Relaxed structures from a DFT study of interstitial H in a stack of amorphous ZrO2 between TiN(001) electrodes with 5.2 more O per nm²

They can include metastable forms and reference structures, such as a clean host or a free molecule. Learned potentials proposed many of the starting structures, and made any amorphous part.

A periodic cell (HN65O116Ti65Zr52), relaxed in r2SCAN:
299
Lattice="10.79 0 0 0 10.79 0 -0.3467 -0.4592 28.3002" pbc="T T T"
Ti 5.047 5.851 0.027
Ti 6.691 8.275 0.032
N 10.399 0.413 0.095
N 7.933 2.069 0.112
N 1.293 2.942 0.138
N 2.93 5.452 0.119
N 7.107 6.228 0.141
N 0.455 7.147 0.099
Ti 2.501 7.518 0.055
N 8.77 8.719 0.135
N 6.259 10.376 0.11
N 3.771 1.259 0.218
N 5.457 3.744 0.151
N 9.617 4.555 0.155
N 4.59 7.887 0.242
Ti 4.189 9.932 0.167
N 2.135 9.526 0.258
N 10.01 2.492 2.147
N 8.352 0.01 2.157
Ti 10.428 0.402 2.166
N 1.695 0.844 2.185
Ti 3.745 1.281 2.233
N 5.858 1.67 2.164
Ti 7.957 2.09 2.195
Ti 1.27 2.888 2.204
N 3.356 3.343 2.152
Ti 5.462 3.749 2.223
N 7.526 4.154 2.179
Ti 9.597 4.577 2.186
N 0.87 5.005 2.164
Ti 2.92 5.396 2.226
N 5.024 5.816 2.181
Ti 7.131 6.222 2.234
N 9.182 6.652 2.163
Ti 0.43 7.104 2.191
N 2.519 7.482 2.182
N 6.695 8.309 2.182
Ti 8.8 8.741 2.183
N 0.04 9.151 2.224
N 4.194 9.972 2.234
Ti 6.299 10.393 2.236
Ti 4.609 7.874 2.257
Ti 2.066 9.58 2.26
Ti 8.345 0.01 4.316
N 10.421 0.427 4.303
N 3.778 1.257 4.343
Ti 5.863 1.667 4.301
N 7.932 2.083 4.301
Ti 10.004 2.493 4.301
N 1.287 2.918 4.313
Ti 3.361 3.337 4.318
N 5.441 3.747 4.318
Ti 7.524 4.152 4.331
N 9.589 4.577 4.301
N 2.948 5.409 4.315
Ti 5.027 5.827 4.314
N 7.105 6.235 4.332
Ti 9.175 6.657 4.297
N 0.452 7.076 4.316
Ti 2.522 7.487 4.331
Ti 6.696 8.318 4.29
N 8.758 8.725 4.314
Ti 4.204 9.97 4.304
N 6.274 10.386 4.327
Ti 1.697 0.838 4.371
Ti 0.867 5 4.361
N 4.614 7.897 4.352
Ti 0.035 9.145 4.372
N 2.117 9.56 4.365
N 8.335 0.011 6.445
Ti 10.414 0.43 6.427
Ti 7.935 2.079 6.396
N 10.004 2.497 6.441
Ti 1.287 2.888 6.416
Ti 5.434 3.74 6.407
Ti 9.573 4.583 6.428
Ti 2.97 5.431 6.407
Ti 7.117 6.242 6.434
N 9.162 6.656 6.45
Ti 0.401 7.083 6.433
Ti 8.715 8.705 6.434
Ti 6.234 10.378 6.437
N 1.712 0.836 6.492
Ti 3.8 1.239 6.454
N 5.857 1.676 6.456
N 3.361 3.335 6.476
N 7.511 4.151 6.459
N 0.877 4.996 6.452
N 5.031 5.82 6.463
N 2.533 7.489 6.483
Ti 4.652 7.918 6.463
N 6.687 8.309 6.469
N 0.041 9.146 6.482
Ti 2.176 9.567 6.458
N 4.203 9.968 6.463
N 9.588 4.556 8.442
N 10.386 0.446 8.451
N 3.809 1.271 8.508
N 7.94 2.076 8.484
N 5.417 3.753 8.482
Ti 0.883 5.04 8.473
N 2.953 5.426 8.511
N 7.115 6.174 8.508
N 0.412 7.062 8.526
N 4.623 7.87 8.456
N 8.751 8.757 8.468
N 6.257 10.424 8.46
Ti 1.712 0.842 8.648
N 1.276 2.905 8.564
Ti 7.551 4.099 8.634
Ti -0.024 9.126 8.625
N 2.171 9.568 8.642
Ti 8.32 0.057 8.675
Ti 3.375 3.351 8.706
Ti 5.01 5.789 8.741
Ti 2.559 7.48 8.697
Ti 5.801 1.732 8.78
Ti 10.001 2.477 8.798
Ti 9.056 6.684 9.044
Ti 6.727 8.289 9.044
Ti 4.422 9.904 9.107
H 10.574 4.748 10.339
O 5.649 8.982 10.446
O 8.123 0.098 10.499
O 1.516 0.834 10.507
O 7.62 3.889 10.51
O 0.758 4.831 10.533
O 7.805 7.603 10.452
O 0.01 9.271 10.473
O 5.87 1.935 10.606
O 10.028 2.533 10.638
O 3.231 3.296 10.592
O 5.16 5.876 10.575
O 2.673 7.658 10.553
O 9.319 5.854 10.71
O 3.87 10.494 10.851
Zr 2.013 9.617 11.14
Zr 1.335 2.805 11.323
Zr 7.261 5.67 11.542
Zr 7.867 1.999 11.649
Zr 9.155 9.504 11.883
Zr 3.898 6.705 12.119
Zr 4.608 2.788 12.248
Zr 5.439 9.915 12.324
Zr 10.559 5.771 12.377
O 9.26 0.609 12.547
O 10.129 7.752 12.482
O 7.318 9.056 12.524
O 6.201 4.058 12.616
O 2.573 1.949 12.707
O 3.765 8.664 12.723
O 6.179 1.018 12.862
O 3.682 4.709 12.923
O 1.787 6.713 12.889
O 6.022 6.704 12.871
O 1.075 9.96 12.874
O 0.886 4.085 12.979
O 8.657 5.316 13.108
O 8.354 2.63 13.548
O 4.024 0.02 13.943
Zr 2.052 0.638 14.211
Zr 0.407 8.308 14.181
O 9.257 9.352 14.153
O 4.687 2.792 14.272
O 3.947 6.641 14.284
Zr 5.355 5.014 14.44
Zr 2.107 5.252 14.362
Zr 7.391 8.029 14.433
O 5.811 9.188 14.416
O 0.09 6.162 14.499
Zr 9.114 0.887 14.566
O 0.268 1.484 14.641
Zr 8.356 4.211 14.967
Zr 3.854 8.728 14.96
Zr 5.41 1.07 15.125
O 7.065 6.082 15.087
O 1.966 9.457 15.15
O 7.341 0.779 15.725
O 6.608 3.759 15.798
O 2.42 1.515 15.998
O 9.256 2.615 16.01
O 1.045 4.214 16.02
O 2.12 6.696 15.96
O -0.175 8.136 16.077
O 4.26 4.915 16.247
O 9.744 0.053 16.462
O 9.159 5.399 16.486
O 7.365 8.25 16.54
O 4.537 10.292 16.454
Zr 0.534 2.344 16.634
O 4.607 7.731 16.587
Zr 0.24 6.161 16.716
O 4.822 1.993 16.825
Zr 8.384 1.052 17.636
Zr 3.396 6.36 17.551
Zr 0.036 9.458 17.626
Zr 5.459 3.697 17.655
Zr 8.024 6.596 17.734
O 1.091 0.45 17.817
Zr 5.673 9.055 17.795
Zr 3.273 0.997 17.913
O 9.951 7.43 18.243
O 9.953 2.251 18.44
O 1.424 5.937 18.418
O 6.927 -0.132 18.473
O 1.886 2.662 18.505
O 7.21 2.666 18.458
O 6.565 5.424 18.547
O 1.784 8.755 18.502
O 4.008 4.811 18.73
O 4.438 10.297 19.015
O 9.62 10.366 19.043
O 4.417 7.628 19.056
O 7.132 7.968 19.114
O 4.441 2.258 19.198
O 9.21 5.285 19.192
Zr 0.407 1.232 19.723
O 2.354 0.423 19.952
Zr 2.913 3.685 20.029
Zr 8.173 3.741 19.977
Zr 0.042 6.529 19.976
Zr 3.025 9.063 20.031
Zr 5.929 0.916 20.177
Zr 5.885 6.696 20.434
Zr 8.195 9.373 20.512
O 7.99 0.703 20.773
O 9.996 8.221 20.758
O 6.442 2.754 20.988
O 1.64 7.659 21.016
O 6.197 9.754 20.987
O 1.294 2.586 21.114
O 1.724 5.109 21.094
O 9.518 2.876 21.226
O 7.216 5.116 21.232
O 4.534 5.321 21.348
O 0.206 0.246 21.6
O 10.011 5.584 21.643
O 7.278 7.591 21.619
O 4.362 7.832 21.608
O 3.687 2.948 21.704
O 4.667 0.659 21.831
Zr 2.64 1.111 22.006
O 2.73 9.788 21.993
Zr 2.87 6.357 22.344
Zr 0.49 8.951 22.338
Zr 5.564 3.797 22.441
Zr 0.288 4.047 22.416
Zr 9.041 1.143 22.509
O 8.9 9.748 22.46
Zr 5.006 9.566 22.67
Zr 8.257 6.217 22.763
O 7.732 2.398 23.504
O 9.99 7.643 23.559
O 1.921 7.764 23.579
O 10.4 2.506 23.686
O 6.696 5.114 23.736
O 2.123 1.819 23.849
O 1.471 5.146 23.789
O 9.532 4.951 24.046
O 3.979 5.692 23.983
O 6.613 9.937 23.975
O 1.045 10.099 24.027
O 4.879 2.873 24.07
O 7.526 7.404 24.308
O 3.947 -0.213 24.374
O 9.426 0.294 24.43
O 4.652 8.226 24.399
Zr 8.601 9.188 24.494
Zr 8.632 3.329 24.949
Zr 5.703 6.532 24.93
Zr 0.461 1.063 24.977
Zr 2.445 9.03 25.074
Zr 3.797 1.752 25.174
Zr -0.246 6.435 25.282
Zr 2.725 5.161 25.578
Zr 5.645 9.804 25.789
O 9.957 8.274 26.026
O 1.981 7.09 26.204
O 2.012 1.132 26.328
O 9.821 2.179 26.303
O 0.694 4.767 26.317
O 7.753 10.078 26.331
O 5.326 1.006 26.415
O 3.162 3.35 26.365
O 7.229 3.64 26.353
O 4.615 5.61 26.443
O 8.969 5.898 26.409
O 6.177 7.879 26.494
O 0.844 9.93 26.526
O 3.759 9.401 26.619
Ti -0.241 8.802 27.773
Ti 1.441 0.322 27.97
Ti 7.157 3.683 28.12
Ti 7.976 10.312 28.13
Ti 9.684 2.059 28.174
Ti 0.527 4.532 28.151
Ti 8.829 6.201 28.182
Ti 5.497 1.235 28.293
Ti 2.981 2.895 28.278

A periodic cell (HN65O116Ti65Zr52), relaxed in r2SCAN:
299
Lattice="10.79 0 0 0 10.79 0 -0.3467 -0.4592 28.3002" pbc="T T T"
Ti 5.856 1.702 -0.001
Ti 5.055 5.857 0.045
Ti 6.701 8.284 0.044
N 10.413 0.423 0.1
N 7.945 2.078 0.122
N 1.307 2.949 0.144
N 2.946 5.461 0.125
N 0.466 7.158 0.107
Ti 2.518 7.528 0.07
N 8.785 8.728 0.143
N 6.271 10.383 0.118
N 3.784 1.269 0.225
N 5.47 3.753 0.163
N 9.627 4.561 0.16
N 7.121 6.234 0.154
Ti 4.203 9.939 0.177
N 4.604 7.895 0.254
N 2.152 9.534 0.269
N 8.369 0.018 2.167
Ti 10.444 0.41 2.172
N 1.712 0.853 2.189
Ti 3.762 1.287 2.242
N 5.876 1.68 2.175
Ti 7.973 2.102 2.204
N 10.025 2.503 2.154
Ti 1.286 2.902 2.218
N 3.373 3.353 2.162
Ti 5.481 3.754 2.237
N 7.541 4.164 2.195
Ti 9.613 4.586 2.192
N 0.883 5.015 2.167
Ti 2.933 5.41 2.238
N 5.042 5.825 2.197
Ti 7.147 6.227 2.24
N 9.196 6.659 2.167
Ti 0.445 7.109 2.192
N 2.534 7.491 2.193
N 6.714 8.316 2.197
Ti 8.813 8.747 2.192
N 0.057 9.159 2.234
N 4.213 9.981 2.244
Ti 6.318 10.405 2.249
Ti 4.628 7.888 2.273
Ti 2.082 9.586 2.271
Ti 8.369 0.017 4.329
N 10.442 0.443 4.296
N 3.802 1.269 4.346
Ti 5.89 1.683 4.316
N 7.952 2.096 4.311
Ti 10.017 2.509 4.308
N 1.306 2.933 4.325
Ti 3.384 3.36 4.331
N 5.461 3.761 4.328
N 9.61 4.585 4.333
Ti 0.879 5.009 4.345
N 2.96 5.419 4.336
Ti 5.044 5.839 4.328
Ti 9.197 6.658 4.302
N 0.469 7.08 4.339
Ti 2.538 7.485 4.346
Ti 6.726 8.31 4.308
N 8.781 8.73 4.331
Ti 4.231 9.972 4.317
N 6.298 10.392 4.339
Ti 1.717 0.858 4.373
Ti 7.542 4.176 4.358
N 7.123 6.244 4.364
N 4.635 7.905 4.367
Ti 0.051 9.149 4.391
N 2.144 9.572 4.361
Ti 10.439 0.48 6.398
Ti 3.833 1.248 6.448
Ti 7.954 2.096 6.409
N 10.027 2.511 6.435
Ti 1.307 2.934 6.414
Ti 5.443 3.759 6.409
Ti 2.952 5.442 6.428
N 9.185 6.659 6.405
N 0.077 9.169 6.438
Ti 2.224 9.582 6.435
Ti 6.264 10.386 6.443
N 8.368 0.022 6.452
N 1.746 0.862 6.487
N 5.885 1.689 6.465
N 3.38 3.349 6.486
N 7.53 4.173 6.492
Ti 9.611 4.606 6.508
N 0.888 5.005 6.5
N 5.037 5.828 6.468
Ti 7.162 6.261 6.527
Ti 0.402 7.048 6.492
N 2.547 7.5 6.495
Ti 4.683 7.923 6.476
N 6.722 8.313 6.501
Ti 8.739 8.688 6.465
N 4.238 9.978 6.476
N 10.43 0.477 8.424
Ti 0.112 9.298 8.431
N 3.843 1.278 8.504
N 7.96 2.083 8.506
N 5.442 3.761 8.493
N 9.645 4.406 8.466
N 2.944 5.431 8.516
N 4.64 7.876 8.467
N 8.815 8.808 8.509
N 6.312 10.435 8.471
Ti 1.788 0.883 8.631
N 1.307 2.917 8.618
Ti 7.512 4.122 8.615
N 7.003 6.192 8.587
N 0.464 7.116 8.591
N 2.201 9.589 8.648
Ti 8.347 0.065 8.674
Ti 3.422 3.354 8.707
Ti 0.915 4.987 8.716
Ti 2.55 7.483 8.691
Ti 5.83 1.729 8.764
Ti 10.015 2.461 8.823
Ti 5.005 5.81 8.752
Ti 6.86 8.22 9.052
Ti 4.504 9.853 9.104
H 9.462 5.08 9.744
Ti 9.723 7.561 9.951
O 5.701 8.971 10.432
O -0.098 9.238 10.375
O 8.225 0.135 10.531
O 1.513 0.816 10.493
O 7.606 3.902 10.511
O 9.328 5.739 10.548
O 5.94 1.913 10.604
O 3.318 3.232 10.59
O 0.941 4.833 10.596
O 5.08 5.838 10.597
O 2.642 7.661 10.561
O 7.927 7.749 10.618
O 10.003 2.514 10.688
O 3.883 10.472 10.842
Zr 2.03 9.621 11.107
Zr 1.377 2.824 11.28
Zr 7.169 5.702 11.471
Zr 7.928 2.022 11.559
O 10.236 7.602 12.03
Zr 9.162 9.569 11.987
Zr 3.863 6.69 12.124
Zr 4.634 2.732 12.244
Zr 10.586 5.578 12.284
Zr 5.388 9.906 12.326
O 6.127 4.127 12.603
O 7.302 9.243 12.583
O 9.235 0.626 12.692
O 2.571 1.903 12.693
O 6.004 6.886 12.728
O 3.668 8.667 12.707
O 0.938 9.892 12.798
O 6.067 1.034 12.882
O 3.616 4.673 12.947
O 1.753 6.658 12.925
O 0.865 3.976 13.014
O 8.611 5.384 12.981
O 8.303 2.746 13.497
O 3.95 -0.011 13.959
O 9.267 8.87 14.027
Zr 0.44 8.16 14.081
Zr 1.984 0.606 14.184
O 4.674 2.785 14.291
O 3.974 6.632 14.27
Zr 2.076 5.178 14.374
O -0.002 6.067 14.434
Zr 7.315 7.979 14.365
O 5.75 9.197 14.425
Zr 5.264 4.927 14.459
Zr 9.035 1.13 14.627
O 0.247 1.496 14.674
Zr 8.307 4.341 14.899
O 6.973 6.033 14.904
Zr 3.808 8.706 14.947
Zr 5.348 1.029 15.12
O 1.898 9.411 15.064
O 7.288 0.812 15.75
O 6.593 3.806 15.831
O 2.079 6.666 15.907
O 2.409 1.488 15.967
O 9.251 2.741 15.972
O 1.022 4.215 16.035
O -0.112 8.104 16.03
O 4.166 4.865 16.246
O 9.667 0.048 16.412
O 9.068 5.503 16.44
O 7.288 8.143 16.52
O 4.47 10.275 16.474
Zr 0.529 2.343 16.637
O 4.533 7.713 16.59
Zr 0.195 6.158 16.69
O 4.805 1.982 16.827
Zr 3.342 6.332 17.545
Zr 0.022 9.451 17.562
Zr 8.349 1.001 17.682
Zr 5.452 3.68 17.657
O 1.067 0.435 17.78
Zr 8.023 6.612 17.816
Zr 5.629 9.01 17.789
Zr 3.264 0.968 17.897
O 9.939 7.452 18.232
O 9.936 2.22 18.413
O 1.394 5.942 18.39
O 6.896 -0.17 18.48
O 1.869 2.647 18.485
O 7.186 2.635 18.47
O 1.753 8.755 18.493
O 6.57 5.389 18.597
O 3.996 4.806 18.735
O 4.425 10.27 19.026
O 9.598 10.344 19.003
O 4.39 7.601 19.056
O 7.092 7.979 19.13
O 4.419 2.235 19.199
O 9.225 5.276 19.177
Zr 0.395 1.211 19.705
O 2.332 0.411 19.928
Zr 2.9 3.663 20.024
Zr 8.14 3.749 19.979
Zr 0.042 6.538 19.977
Zr 2.997 9.056 20.028
Zr 5.909 0.907 20.186
Zr 5.855 6.685 20.456
Zr 8.187 9.374 20.522
O 8 0.71 20.741
O 9.986 8.224 20.758
O 6.422 2.745 20.995
O 1.629 7.645 21.018
O 6.205 9.772 21.025
O 1.273 2.576 21.095
O 1.713 5.102 21.081
O 9.493 2.896 21.224
O 7.21 5.109 21.248
O 4.526 5.318 21.37
O 0.19 0.246 21.586
O 10.006 5.599 21.64
O 7.268 7.584 21.618
O 4.35 7.839 21.613
O 3.668 2.944 21.705
O 4.632 0.647 21.826
Zr 2.61 1.106 22.006
O 2.686 9.786 21.98
Zr 0.486 8.95 22.345
Zr 0.275 4.052 22.409
Zr 2.852 6.344 22.36
Zr 9.029 1.152 22.505
Zr 5.558 3.791 22.457
O 8.884 9.755 22.461
Zr 4.995 9.565 22.687
Zr 8.253 6.222 22.775
O 7.722 2.403 23.503
O 9.984 7.647 23.564
O 1.92 7.769 23.582
O 10.395 2.503 23.673
O 6.691 5.117 23.746
O 2.115 1.816 23.849
O 1.475 5.142 23.778
O 9.532 4.948 24.045
O 3.975 5.693 23.996
O 6.606 9.941 23.983
O 1.031 10.098 24.03
O 4.87 2.865 24.074
O 7.522 7.41 24.311
O 3.934 -0.218 24.376
O 9.416 0.303 24.427
O 4.652 8.226 24.41
Zr 8.6 9.193 24.504
Zr 5.701 6.534 24.944
Zr 0.453 1.065 24.98
Zr 8.63 3.328 24.954
Zr 2.433 9.03 25.093
Zr 3.788 1.744 25.184
Zr -0.252 6.435 25.299
Zr 2.727 5.162 25.595
Zr 5.648 9.805 25.801
O 9.96 8.279 26.031
O 1.99 7.098 26.211
O 2.008 1.131 26.326
O 9.826 2.185 26.303
O 0.701 4.777 26.327
O 7.758 10.083 26.338
O 5.328 1.009 26.418
O 3.168 3.347 26.374
O 7.232 3.642 26.358
O 8.969 5.901 26.417
O 4.618 5.612 26.456
O 6.184 7.883 26.504
O 0.854 9.925 26.534
O 3.762 9.409 26.627
Ti -0.232 8.802 27.786
Ti 1.451 0.327 27.979
Ti 7.167 3.69 28.126
Ti 7.99 10.318 28.14
Ti 9.699 2.069 28.183
Ti 0.543 4.539 28.175
Ti 8.839 6.208 28.199
Ti 2.996 2.905 28.292
